Relaxed structures from a DFT study of Mo(OH)Cl4 adsorbed on Mo/N-terminated β-Mo2N(001)

They can include metastable forms and reference structures, such as a clean host or a free molecule. Learned potentials proposed many of the starting structures, and made any amorphous part.

A slab (Cl4HMo73N36O, net moment 0.9 μB), relaxed in rev-vdW-DF2 with the first 72 atoms held:
115
Lattice="12.0037 0 0 -3.0009 9.0027 0 0 0 27.5" pbc="T T F"
Mo 1.511 1.5 6
Mo 7.512 1.5 6
Mo -1.49 4.501 6
Mo 4.511 4.501 6
Mo 1.51 7.502 6
Mo 7.512 7.502 6
N 0.01 0 6.094
N 6.012 0 6.094
N 3.011 3.001 6.094
N 9.013 3.001 6.094
N 0.01 6.002 6.094
N 6.012 6.002 6.094
Mo 4.511 1.5 6.189
Mo 10.513 1.5 6.189
Mo 1.511 4.501 6.189
Mo 7.512 4.501 6.189
Mo -1.49 7.502 6.189
Mo 4.511 7.502 6.189
Mo 3.011 0 7.997
Mo 9.013 0 7.997
Mo 0.01 3.001 7.997
Mo 6.012 3.001 7.997
Mo 3.011 6.002 7.997
Mo 9.013 6.002 7.997
N 1.511 1.5 8.091
N 7.512 1.5 8.091
N -1.49 4.501 8.091
N 4.511 4.501 8.091
N 1.51 7.502 8.091
N 7.512 7.502 8.091
Mo 0.01 0 8.185
Mo 6.012 0 8.185
Mo 3.011 3.001 8.185
Mo 9.013 3.001 8.185
Mo 0.01 6.002 8.185
Mo 6.012 6.002 8.185
Mo 4.511 1.5 9.993
Mo 10.513 1.5 9.993
Mo 1.511 4.501 9.993
Mo 7.512 4.501 9.993
Mo -1.49 7.502 9.993
Mo 4.511 7.502 9.993
N 3.011 0 10.088
N 9.013 0 10.088
N 0.01 3.001 10.088
N 6.012 3.001 10.088
N 3.011 6.002 10.088
N 9.013 6.002 10.088
Mo 1.511 1.5 10.182
Mo 7.512 1.5 10.182
Mo -1.49 4.501 10.182
Mo 4.511 4.501 10.182
Mo 1.51 7.502 10.182
Mo 7.512 7.502 10.182
Mo 0.01 0 11.99
Mo 6.012 0 11.99
Mo 3.011 3.001 11.99
Mo 9.013 3.001 11.99
Mo 0.01 6.002 11.99
Mo 6.012 6.002 11.99
N 4.511 1.5 12.084
N 10.513 1.5 12.084
N 1.511 4.501 12.084
N 7.512 4.501 12.084
N -1.49 7.502 12.084
N 4.511 7.502 12.084
Mo 3.011 0 12.178
Mo 9.013 0 12.178
Mo 0.01 3.001 12.178
Mo 6.012 3.001 12.178
Mo 3.011 6.002 12.178
Mo 9.013 6.002 12.178
N 9.017 2.999 14.041
N 0.014 6.003 14.05
N 6.006 6.01 14.042
N -2.978 8.993 14.048
N 6 0.017 14.052
N 3.01 3.003 14.054
Mo 4.527 4.518 14.135
Mo 10.5 4.488 14.123
Mo 7.506 7.481 14.12
Mo 1.518 1.494 14.161
Mo 7.523 1.531 14.161
Mo 7.516 4.498 14.245
Mo 1.504 7.503 14.162
Mo 4.48 1.478 14.253
Mo 10.511 1.485 14.259
Mo 1.514 4.506 14.264
Mo -1.46 7.525 14.251
Mo 4.502 7.519 14.253
Mo 0.011 0.04 16.039
Mo 3.013 0.004 15.965
Mo 0.018 3.007 15.965
Mo 2.97 2.989 16.048
Mo 0.042 6.014 16.045
Mo 3.002 6.001 15.973
Mo 9 5.978 16.048
Mo 3.01 8.971 16.04
Mo 6.018 8.998 15.959
Mo 6.022 3.029 16.067
Mo 6.058 5.958 16.129
Mo 8.929 3.036 16.151
N -1.435 4.474 16.216
N 4.447 4.512 16.229
N 7.517 7.548 16.213
N 7.511 1.443 16.272
N 1.517 1.488 16.357
N 1.502 7.515 16.355
O 9.006 3.086 18.21
Mo 7.522 4.523 18.191
Cl 9.243 6.223 18.448
Cl 5.816 2.81 18.472
Cl 5.804 6.254 18.534
H 8.832 2.333 18.806
Cl 7.659 4.364 20.567

A slab (Cl4HMo73N36O, net moment 0.9 μB), relaxed in rev-vdW-DF2 with the first 72 atoms held:
115
Lattice="12.0037 0 0 -3.0009 9.0027 0 0 0 27.5" pbc="T T F"
Mo 1.511 1.5 6
Mo 7.512 1.5 6
Mo -1.49 4.501 6
Mo 4.511 4.501 6
Mo 1.51 7.502 6
Mo 7.512 7.502 6
N 0.01 0 6.094
N 6.012 0 6.094
N 3.011 3.001 6.094
N 9.013 3.001 6.094
N 0.01 6.002 6.094
N 6.012 6.002 6.094
Mo 4.511 1.5 6.189
Mo 10.513 1.5 6.189
Mo 1.511 4.501 6.189
Mo 7.512 4.501 6.189
Mo -1.49 7.502 6.189
Mo 4.511 7.502 6.189
Mo 3.011 0 7.997
Mo 9.013 0 7.997
Mo 0.01 3.001 7.997
Mo 6.012 3.001 7.997
Mo 3.011 6.002 7.997
Mo 9.013 6.002 7.997
N 1.511 1.5 8.091
N 7.512 1.5 8.091
N -1.49 4.501 8.091
N 4.511 4.501 8.091
N 1.51 7.502 8.091
N 7.512 7.502 8.091
Mo 0.01 0 8.185
Mo 6.012 0 8.185
Mo 3.011 3.001 8.185
Mo 9.013 3.001 8.185
Mo 0.01 6.002 8.185
Mo 6.012 6.002 8.185
Mo 4.511 1.5 9.993
Mo 10.513 1.5 9.993
Mo 1.511 4.501 9.993
Mo 7.512 4.501 9.993
Mo -1.49 7.502 9.993
Mo 4.511 7.502 9.993
N 3.011 0 10.088
N 9.013 0 10.088
N 0.01 3.001 10.088
N 6.012 3.001 10.088
N 3.011 6.002 10.088
N 9.013 6.002 10.088
Mo 1.511 1.5 10.182
Mo 7.512 1.5 10.182
Mo -1.49 4.501 10.182
Mo 4.511 4.501 10.182
Mo 1.51 7.502 10.182
Mo 7.512 7.502 10.182
Mo 0.01 0 11.99
Mo 6.012 0 11.99
Mo 3.011 3.001 11.99
Mo 9.013 3.001 11.99
Mo 0.01 6.002 11.99
Mo 6.012 6.002 11.99
N 4.511 1.5 12.084
N 10.513 1.5 12.084
N 1.511 4.501 12.084
N 7.512 4.501 12.084
N -1.49 7.502 12.084
N 4.511 7.502 12.084
Mo 3.011 0 12.178
Mo 9.013 0 12.178
Mo 0.01 3.001 12.178
Mo 6.012 3.001 12.178
Mo 3.011 6.002 12.178
Mo 9.013 6.002 12.178
N 3.015 2.994 14.038
N 0.005 6.006 14.04
N 3.025 8.99 14.05
N -0.004 0.011 14.051
Mo 1.523 1.517 14.136
N 9.011 3.004 14.055
Mo -1.475 4.514 14.145
Mo 4.494 4.491 14.125
N 6.012 6.001 14.053
Mo 1.5 7.481 14.138
Mo 7.518 1.498 14.161
Mo 1.509 4.499 14.242
Mo 7.504 7.503 14.162
Mo 4.512 1.474 14.255
Mo 10.487 1.485 14.258
Mo 7.513 4.505 14.265
Mo -1.488 7.526 14.257
Mo 4.538 7.52 14.254
Mo 3.01 0.004 15.965
Mo 6.023 0.029 16.04
Mo 9.02 0.006 15.965
Mo 6.021 3.006 15.967
Mo 8.962 2.982 16.049
Mo 6.05 6.016 16.049
Mo 9.007 5.998 15.972
Mo 9.005 8.968 16.04
Mo 0.03 3.045 16.082
Mo 2.956 3.038 16.119
Mo 0.067 5.961 16.124
Mo 2.999 5.977 16.072
N 1.498 1.45 16.242
N 4.572 4.486 16.213
N 10.449 4.506 16.245
N 1.51 7.553 16.235
N 7.516 1.483 16.359
N 7.505 7.513 16.357
O 0.086 3.004 18.157
Mo 1.513 4.483 18.191
Cl 3.234 2.767 18.509
Cl -0.217 6.19 18.518
Cl 3.233 6.196 18.49
H -0.705 3.194 18.697
Cl 1.344 4.338 20.563

A slab (Cl4HMo73N36O, net moment 0.9 μB), relaxed in rev-vdW-DF2 with the first 72 atoms held:
115
Lattice="12.0037 0 0 -3.0009 9.0027 0 0 0 27.5" pbc="T T F"
Mo 1.511 1.5 6
Mo 7.512 1.5 6
Mo -1.49 4.501 6
Mo 4.511 4.501 6
Mo 1.51 7.502 6
Mo 7.512 7.502 6
N 0.01 0 6.094
N 6.012 0 6.094
N 3.011 3.001 6.094
N 9.013 3.001 6.094
N 0.01 6.002 6.094
N 6.012 6.002 6.094
Mo 4.511 1.5 6.189
Mo 10.513 1.5 6.189
Mo 1.511 4.501 6.189
Mo 7.512 4.501 6.189
Mo -1.49 7.502 6.189
Mo 4.511 7.502 6.189
Mo 3.011 0 7.997
Mo 9.013 0 7.997
Mo 0.01 3.001 7.997
Mo 6.012 3.001 7.997
Mo 3.011 6.002 7.997
Mo 9.013 6.002 7.997
N 1.511 1.5 8.091
N 7.512 1.5 8.091
N -1.49 4.501 8.091
N 4.511 4.501 8.091
N 1.51 7.502 8.091
N 7.512 7.502 8.091
Mo 0.01 0 8.185
Mo 6.012 0 8.185
Mo 3.011 3.001 8.185
Mo 9.013 3.001 8.185
Mo 0.01 6.002 8.185
Mo 6.012 6.002 8.185
Mo 4.511 1.5 9.993
Mo 10.513 1.5 9.993
Mo 1.511 4.501 9.993
Mo 7.512 4.501 9.993
Mo -1.49 7.502 9.993
Mo 4.511 7.502 9.993
N 3.011 0 10.088
N 9.013 0 10.088
N 0.01 3.001 10.088
N 6.012 3.001 10.088
N 3.011 6.002 10.088
N 9.013 6.002 10.088
Mo 1.511 1.5 10.182
Mo 7.512 1.5 10.182
Mo -1.49 4.501 10.182
Mo 4.511 4.501 10.182
Mo 1.51 7.502 10.182
Mo 7.512 7.502 10.182
Mo 0.01 0 11.99
Mo 6.012 0 11.99
Mo 3.011 3.001 11.99
Mo 9.013 3.001 11.99
Mo 0.01 6.002 11.99
Mo 6.012 6.002 11.99
N 4.511 1.5 12.084
N 10.513 1.5 12.084
N 1.511 4.501 12.084
N 7.512 4.501 12.084
N -1.49 7.502 12.084
N 4.511 7.502 12.084
Mo 3.011 0 12.178
Mo 9.013 0 12.178
Mo 0.01 3.001 12.178
Mo 6.012 3.001 12.178
Mo 3.011 6.002 12.178
Mo 9.013 6.002 12.178
N 3.026 2.989 14.048
N 9 3.014 14.049
N 0.016 5.996 14.046
N 0.006 0.005 14.05
N 6.015 -0.001 14.052
Mo 1.499 1.481 14.134
Mo -1.479 4.522 14.138
N 6.011 6.002 14.054
Mo 1.496 7.489 14.127
Mo 7.527 7.518 14.138
Mo 7.505 1.503 14.16
Mo 4.52 4.496 14.161
Mo -1.488 7.502 14.242
Mo 4.538 1.518 14.255
Mo 10.513 1.521 14.255
Mo 1.51 4.479 14.257
Mo 7.485 4.483 14.255
Mo 4.513 7.504 14.264
Mo 6.05 0.012 16.047
Mo 0.011 2.999 15.963
Mo 3.017 3.036 16.038
Mo 6.012 3.002 15.963
Mo 9.006 2.966 16.038
Mo 3.021 6.006 15.966
Mo 5.971 5.99 16.049
Mo 0.001 8.982 16.045
Mo 6.003 9 15.969
Mo -0.049 6.044 16.133
Mo 9.022 6.02 16.051
Mo -2.933 8.947 16.135
N 1.512 1.546 16.229
N 10.508 4.453 16.235
N 1.569 7.487 16.216
N 7.45 7.515 16.23
N 7.504 1.513 16.356
N 4.519 4.488 16.357
Mo -1.489 7.504 18.249
Cl 3.243 0.222 18.455
Cl 0.233 5.771 18.535
Cl 8.779 5.788 18.46
Cl 11.801 0.229 18.554
O -1.431 7.454 20.21
H -2.024 8.086 20.653
